Relaxed structures from a DFT study of gaseous HfBr(NMe2)3; name: bromotris(dimethylamido)hafnium

They can include metastable forms and fragments. An ion may have rearranged or come apart. Learned potentials proposed many of the starting structures.

The neutral form of HfBr(NMe2)3 (1 Br, 6 C, 18 H, 1 Hf and 3 N atoms, singlet), relaxed in ωB97X-D3(BJ):
29
pbc="F F F"
Hf -0.468 0.33 -0.478
Br -2.068 1.462 -2.115
C -2.247 -1.877 0.08
N -0.874 -1.64 -0.332
C -0.125 -2.848 -0.592
H -2.826 -2.422 -0.689
H -2.774 -0.918 0.252
H -2.304 -2.45 1.026
H -0.056 -3.487 0.31
H -0.59 -3.456 -1.392
H 0.901 -2.599 -0.905
C -0.993 0.64 2.663
N -0.634 1.148 1.359
C -0.377 2.579 1.336
H -0.185 0.806 3.402
H -1.906 1.127 3.057
H -1.18 -0.443 2.61
H -0.122 2.913 0.311
H 0.473 2.859 1.988
H -1.26 3.167 1.649
C 2.626 1.14 -0.525
N 1.442 0.539 -1.093
C 1.64 -0.005 -2.426
H 3.449 0.406 -0.425
H 3.002 1.975 -1.148
H 2.407 1.536 0.479
H 1.954 0.77 -3.15
H 2.397 -0.813 -2.436
H 0.698 -0.44 -2.814

The cation of HfBr(NMe2)3 (1 Br, 6 C, 18 H, 1 Hf and 3 N atoms, charge +1, doublet), relaxed in ωB97X-D3(BJ):
29
pbc="F F F"
Hf 0.507 -0.818 -0.101
Br 1.49 -2.808 -1.234
C 1.256 1.756 1.008
N 1.812 0.629 0.265
C 3.233 0.753 -0.031
H 1.377 2.7 0.449
H 0.171 1.613 1.178
H 1.734 1.871 1.995
H 3.586 -0.13 -0.584
H 3.431 1.651 -0.641
H 3.822 0.835 0.899
C -1.623 -2.278 1.022
N -0.771 -1.144 1.385
C -1.023 -0.636 2.724
H -1.384 -2.643 0.002
H -1.481 -3.134 1.703
H -2.691 -1.997 1.026
H -0.332 0.185 2.963
H -0.88 -1.429 3.477
H -2.058 -0.261 2.818
C -2.007 0.819 -1.437
N -0.722 0.204 -1.649
C -0.196 0.302 -2.989
H -2.363 0.635 -0.416
H -2.738 0.43 -2.169
H -1.926 1.908 -1.613
H 0.814 -0.125 -3.05
H -0.178 1.358 -3.313
H -0.859 -0.245 -3.684

The anion of HfBr(NMe2)3 (1 Br, 6 C, 18 H, 1 Hf and 3 N atoms, charge -1, doublet), relaxed in ωB97X-D3(BJ):
29
pbc="F F F"
Hf 0.386 -0.07 0.841
Br 1.151 0.642 3.327
C 1.456 2.574 -0.767
N 1.604 1.328 -0.081
C 2.973 0.929 0.122
H 0.386 2.82 -0.88
H 1.901 2.556 -1.789
H 1.937 3.42 -0.225
H 3.546 1.649 0.746
H 3.013 -0.042 0.664
H 3.529 0.78 -0.83
C 0.92 -1.176 -2.103
N 0.166 -1.265 -0.879
C -0.715 -2.409 -0.899
H 1.578 -2.061 -2.267
H 1.556 -0.278 -2.097
H 0.256 -1.113 -2.996
H -0.164 -3.371 -1.005
H -1.438 -2.361 -1.746
H -1.301 -2.463 0.032
C -2.647 0.251 0.268
N -1.663 -0.036 1.282
C -2.279 -0.274 2.565
H -3.377 -0.582 0.143
H -2.16 0.407 -0.708
H -3.245 1.162 0.5
H -2.994 -1.128 2.532
H -2.856 0.609 2.924
H -1.519 -0.497 3.328
